Relaxed structures from a DFT study of CCHC(C)CHCHCC adsorbed on Ru(0001)

They can include metastable forms and reference structures, such as a clean host or a free molecule. Learned potentials proposed many of the starting structures, and made any amorphous part.

A slab (C8H3Ru64), relaxed in rev-vdW-DF2 with the first 32 atoms held:
75
Lattice="10.8425 0 0 -5.4212 9.3898 0 0 0 25" pbc="T T F"
Ru 0 1.565 6
Ru 2.711 1.565 6
Ru 5.421 1.565 6
Ru 8.132 1.565 6
Ru -1.355 3.912 6
Ru 1.355 3.912 6
Ru 4.066 3.912 6
Ru 6.777 3.912 6
Ru -2.711 6.26 6
Ru 0 6.26 6
Ru 2.711 6.26 6
Ru 5.421 6.26 6
Ru -4.066 8.607 6
Ru -1.355 8.607 6
Ru 1.355 8.607 6
Ru 4.066 8.607 6
Ru 1.355 0.783 8.138
Ru 4.066 0.783 8.138
Ru 6.777 0.783 8.138
Ru 9.487 0.783 8.138
Ru 0 3.13 8.138
Ru 2.711 3.13 8.138
Ru 5.421 3.13 8.138
Ru 8.132 3.13 8.138
Ru -1.355 5.477 8.138
Ru 1.355 5.477 8.138
Ru 4.066 5.477 8.138
Ru 6.777 5.477 8.138
Ru -2.711 7.825 8.138
Ru 0 7.825 8.138
Ru 2.711 7.825 8.138
Ru 5.421 7.825 8.138
Ru 8.153 1.579 10.243
Ru 4.069 3.914 10.238
Ru 6.807 3.923 10.242
Ru 0.011 1.567 10.266
Ru 2.716 1.558 10.275
Ru 5.412 1.577 10.275
Ru -1.354 3.9 10.272
Ru 1.372 3.909 10.28
Ru -2.702 6.262 10.272
Ru 0.008 6.267 10.277
Ru 2.723 6.259 10.285
Ru 5.414 6.256 10.274
Ru -4.062 8.604 10.271
Ru -1.35 8.609 10.277
Ru 1.355 8.594 10.25
Ru 4.058 8.604 10.287
Ru 1.316 0.759 12.33
Ru 0.037 3.146 12.324
Ru 5.43 3.139 12.341
Ru -1.357 5.464 12.33
Ru 1.319 5.452 12.322
Ru 6.813 5.482 12.322
Ru -2.719 7.805 12.329
Ru 5.386 7.816 12.341
Ru 9.573 0.747 12.409
Ru 6.742 0.821 12.354
Ru 2.637 3.093 12.372
Ru 8.148 3.208 12.392
Ru 4.064 5.529 12.441
Ru -0.094 7.752 12.379
Ru 2.775 7.776 12.435
Ru 4.028 0.746 12.533
C 8.272 1.589 13.631
C 1.325 8.481 13.595
C 3.981 3.978 13.7
C 4.328 2.695 14.034
C 6.321 0.226 14.398
C 7.161 1.398 14.506
C 4.865 0.304 14.676
C 4.052 1.474 14.715
H 6.775 2.248 15.078
H -0.988 8.802 15.136
H 3.115 1.413 15.279

A slab (C8H3Ru64), relaxed in rev-vdW-DF2 with the first 32 atoms held:
75
Lattice="10.8425 0 0 -5.4212 9.3898 0 0 0 25" pbc="T T F"
Ru 0 1.565 6
Ru 2.711 1.565 6
Ru 5.421 1.565 6
Ru 8.132 1.565 6
Ru -1.355 3.912 6
Ru 1.355 3.912 6
Ru 4.066 3.912 6
Ru 6.777 3.912 6
Ru -2.711 6.26 6
Ru 0 6.26 6
Ru 2.711 6.26 6
Ru 5.421 6.26 6
Ru -4.066 8.607 6
Ru -1.355 8.607 6
Ru 1.355 8.607 6
Ru 4.066 8.607 6
Ru 1.355 0.783 8.138
Ru 4.066 0.783 8.138
Ru 6.777 0.783 8.138
Ru 9.487 0.783 8.138
Ru 0 3.13 8.138
Ru 2.711 3.13 8.138
Ru 5.421 3.13 8.138
Ru 8.132 3.13 8.138
Ru -1.355 5.477 8.138
Ru 1.355 5.477 8.138
Ru 4.066 5.477 8.138
Ru 6.777 5.477 8.138
Ru -2.711 7.825 8.138
Ru 0 7.825 8.138
Ru 2.711 7.825 8.138
Ru 5.421 7.825 8.138
Ru 0.006 1.551 10.232
Ru 2.727 1.578 10.229
Ru -2.724 6.261 10.24
Ru 2.724 6.253 10.239
Ru 5.438 1.56 10.26
Ru 8.148 1.57 10.276
Ru -1.337 3.897 10.293
Ru 1.346 3.908 10.29
Ru 4.074 3.918 10.271
Ru 6.78 3.906 10.275
Ru 0.003 6.251 10.279
Ru 5.427 6.252 10.29
Ru -4.051 8.586 10.256
Ru -1.358 8.596 10.273
Ru 1.361 8.599 10.271
Ru 4.064 8.596 10.283
Ru 1.428 0.75 12.324
Ru 4.085 0.805 12.317
Ru 6.782 0.78 12.33
Ru 2.771 3.117 12.329
Ru 5.411 3.11 12.323
Ru 8.063 3.126 12.346
Ru 6.791 5.434 12.328
Ru 4.04 5.465 12.328
Ru 2.688 7.803 12.323
Ru -0.019 7.859 12.337
Ru 9.395 0.714 12.375
Ru -1.368 5.491 12.408
Ru 1.352 5.479 12.423
Ru -2.696 7.785 12.443
Ru 5.367 7.77 12.406
Ru -0.005 3.106 12.575
C 0.04 1.399 13.576
C -4.045 8.601 13.697
C -0.024 4.88 13.807
C -0.083 3.762 14.567
C 0.142 0.868 14.903
C -4.744 8.905 14.881
C -0.139 3.132 15.797
H 6.072 8.246 15.755
C -0.033 1.74 15.988
H -0.211 3.77 16.683
H 0.014 1.355 17.009

A slab (C8H3Ru64), relaxed in rev-vdW-DF2 with the first 32 atoms held:
75
Lattice="10.8425 0 0 -5.4212 9.3898 0 0 0 25" pbc="T T F"
Ru 0 1.565 6
Ru 2.711 1.565 6
Ru 5.421 1.565 6
Ru 8.132 1.565 6
Ru -1.355 3.912 6
Ru 1.355 3.912 6
Ru 4.066 3.912 6
Ru 6.777 3.912 6
Ru -2.711 6.26 6
Ru 0 6.26 6
Ru 2.711 6.26 6
Ru 5.421 6.26 6
Ru -4.066 8.607 6
Ru -1.355 8.607 6
Ru 1.355 8.607 6
Ru 4.066 8.607 6
Ru 1.355 0.783 8.138
Ru 4.066 0.783 8.138
Ru 6.777 0.783 8.138
Ru 9.487 0.783 8.138
Ru 0 3.13 8.138
Ru 2.711 3.13 8.138
Ru 5.421 3.13 8.138
Ru 8.132 3.13 8.138
Ru -1.355 5.477 8.138
Ru 1.355 5.477 8.138
Ru 4.066 5.477 8.138
Ru 6.777 5.477 8.138
Ru -2.711 7.825 8.138
Ru 0 7.825 8.138
Ru 2.711 7.825 8.138
Ru 5.421 7.825 8.138
Ru -0.002 6.251 10.247
Ru -4.069 8.577 10.233
Ru -1.38 8.624 10.232
Ru 1.358 8.615 10.24
Ru 0.015 1.558 10.278
Ru 2.709 1.562 10.269
Ru 5.432 1.562 10.274
Ru 8.138 1.561 10.281
Ru -1.353 3.921 10.264
Ru 1.357 3.903 10.277
Ru 4.082 3.912 10.263
Ru 6.785 3.905 10.276
Ru 2.726 6.25 10.276
Ru -2.684 6.257 10.278
Ru 5.423 6.259 10.271
Ru 4.079 8.617 10.279
Ru 4.072 0.784 12.331
Ru 9.488 0.796 12.339
Ru 5.437 3.117 12.333
Ru 8.139 3.133 12.335
Ru 4.11 5.477 12.329
Ru 6.804 5.478 12.331
Ru 5.425 7.823 12.321
Ru -2.737 7.855 12.321
Ru 1.363 0.729 12.391
Ru 6.792 0.838 12.437
Ru -0.005 3.13 12.417
Ru 2.717 3.172 12.399
Ru -1.354 5.467 12.448
Ru 1.418 5.472 12.396
Ru 2.764 7.798 12.379
Ru -0.065 7.876 12.364
C 0.032 6.332 13.644
C 1.316 8.635 13.639
C 1.357 2.081 13.763
C 1.403 3.36 14.18
C 1.161 6.374 14.548
C 1.862 7.674 14.53
H 2.599 7.91 15.305
C 1.464 4.056 15.432
C 1.434 5.401 15.594
H 1.587 3.417 16.313
H 1.633 5.806 16.592

A slab (C8H3Ru64), relaxed in rev-vdW-DF2 with the first 32 atoms held:
75
Lattice="10.8425 0 0 -5.4212 9.3898 0 0 0 25" pbc="T T F"
Ru 0 1.565 6
Ru 2.711 1.565 6
Ru 5.421 1.565 6
Ru 8.132 1.565 6
Ru -1.355 3.912 6
Ru 1.355 3.912 6
Ru 4.066 3.912 6
Ru 6.777 3.912 6
Ru -2.711 6.26 6
Ru 0 6.26 6
Ru 2.711 6.26 6
Ru 5.421 6.26 6
Ru -4.066 8.607 6
Ru -1.355 8.607 6
Ru 1.355 8.607 6
Ru 4.066 8.607 6
Ru 1.355 0.783 8.138
Ru 4.066 0.783 8.138
Ru 6.777 0.783 8.138
Ru 9.487 0.783 8.138
Ru 0 3.13 8.138
Ru 2.711 3.13 8.138
Ru 5.421 3.13 8.138
Ru 8.132 3.13 8.138
Ru -1.355 5.477 8.138
Ru 1.355 5.477 8.138
Ru 4.066 5.477 8.138
Ru 6.777 5.477 8.138
Ru -2.711 7.825 8.138
Ru 0 7.825 8.138
Ru 2.711 7.825 8.138
Ru 5.421 7.825 8.138
Ru -2.714 6.223 10.227
Ru -1.337 8.6 10.247
Ru -0.001 1.546 10.289
Ru 2.721 1.584 10.267
Ru 5.431 1.567 10.277
Ru 8.14 1.577 10.26
Ru -1.343 3.892 10.268
Ru 1.357 3.909 10.275
Ru 4.082 3.913 10.27
Ru 6.779 3.907 10.275
Ru 2.715 6.247 10.253
Ru 0.003 6.265 10.263
Ru 5.426 6.292 10.299
Ru -4.066 8.59 10.25
Ru 1.349 8.605 10.272
Ru 4.083 8.598 10.266
Ru 6.792 0.828 12.323
Ru 0.009 3.144 12.336
Ru 5.434 3.141 12.329
Ru 2.721 3.186 12.323
Ru 8.14 3.151 12.326
Ru -1.354 5.436 12.32
Ru 1.334 5.494 12.327
Ru 4.079 5.466 12.338
Ru 6.772 5.453 12.331
Ru 9.481 0.849 12.414
Ru 1.401 0.878 12.368
Ru 4.067 0.865 12.382
Ru -2.659 7.746 12.356
Ru 0.031 7.831 12.434
Ru 2.619 7.766 12.37
Ru 5.413 7.872 12.628
C -3.868 8.57 13.626
C -1.34 8.614 13.658
C 3.605 8.563 13.788
C 4.641 9.211 14.315
C 2.039 0.1 14.607
C 3.511 0.163 14.563
H 4.077 0.701 15.329
C -0.203 0.422 15.464
C 1.146 0.636 15.591
H 9.945 0.764 16.235
H 1.541 1.182 16.449
